Relaxed structures: In0.4375Ga0.5625As0.875P0.125/Al0.9375Ga0.0625As0.25P0.75 on GaAs(001)

Each layer is strained to the substrate's lattice, and an alloy is one quasirandom cell.

A superlattice of the two layers (Al23As25Ga14In11P23), relaxed in r2SCAN:
96
Lattice="7.9917 0 0 0 7.9917 0 0 0 34.0215" pbc="T T T"
Ga 4.026 4.023 0.755
In 7.964 4.009 0.77
In 4.041 7.969 0.822
In 7.935 7.973 0.797
As 2.1 4.092 2.243
As 5.89 3.999 2.324
As 1.982 7.879 2.376
P 5.998 7.98 2.431
Ga 5.957 1.978 3.723
In 2.031 2.031 3.797
Ga 1.986 5.943 3.83
Ga 6.005 6.002 3.757
P 7.959 5.894 5.121
As 7.864 2.09 5.205
As 4.03 5.994 5.23
As 4.122 1.984 5.315
Ga 7.917 4.056 6.621
Ga 4.053 4.009 6.673
In 7.928 7.929 6.654
Ga 4.058 7.966 6.693
As 1.98 4.005 7.954
As 2.094 7.988 8.075
As 5.992 4.02 8.173
As 5.892 7.98 8.292
In 2.03 2.037 9.647
Ga 5.954 2.041 9.658
In 2.04 5.96 9.656
Ga 5.952 5.961 9.659
As 7.892 1.985 11.11
As 7.885 6.01 11.089
As 4.106 5.896 11.227
As 4.088 2.105 11.252
In 7.945 4.011 12.707
Ga 4.061 4.024 12.768
In 4.087 7.976 12.778
In 7.885 7.979 12.761
As 2.079 4.099 14.188
As 5.93 4.001 14.339
As 1.982 7.885 14.273
P 5.995 7.989 14.442
In 2.013 2.018 15.725
Ga 5.984 1.982 15.738
Ga 1.968 5.973 15.761
Ga 6.022 6.011 15.764
P 7.988 5.972 17.137
As 7.901 2.016 17.229
As 3.998 5.986 17.167
As 4.091 2.004 17.262
Al 7.945 7.929 18.521
Al 4.014 4.018 18.628
Al 7.975 4.057 18.576
Al 4.048 7.968 18.596
P 1.986 4.007 19.918
P 6.008 4.023 19.937
As 1.98 7.982 19.917
P 6.017 7.962 19.926
Al 6.009 1.997 21.224
Al 1.986 2.039 21.28
Al 1.992 5.954 21.299
Al 6.004 5.994 21.269
P 4.019 2.005 22.562
P 7.971 2.005 22.59
P 4.014 5.987 22.578
P 7.978 5.987 22.609
Al 7.95 0.004 23.91
Al 4.048 3.999 23.901
Al 7.943 3.992 23.924
Ga 4.041 7.988 23.893
As 2.008 4.003 25.274
P 5.987 4.003 25.277
As 2.006 7.987 25.275
P 5.989 7.986 25.274
Al 5.956 2.002 26.585
Al 5.993 5.99 26.619
Al 2.045 1.997 26.666
Al 2.003 5.995 26.699
P 4.023 2.004 27.979
As 7.973 1.995 27.989
P 4.021 5.987 27.98
P 7.97 5.994 27.992
Al 4.048 -0.001 29.285
Al 4.007 3.996 29.316
Al 7.984 4.033 29.359
Al 7.943 7.952 29.359
P 5.963 0.001 30.692
P 2.013 3.999 30.658
P 5.982 3.993 30.657
As 2.031 7.988 30.682
Al 2.02 2.049 32.041
Al 5.972 2.016 32.005
Al 2.026 5.942 32.038
Al 5.968 5.974 31.978
P 7.968 5.995 33.242
P 7.981 1.992 33.277
P 4.025 5.908 33.348
P 4.008 2.085 33.386
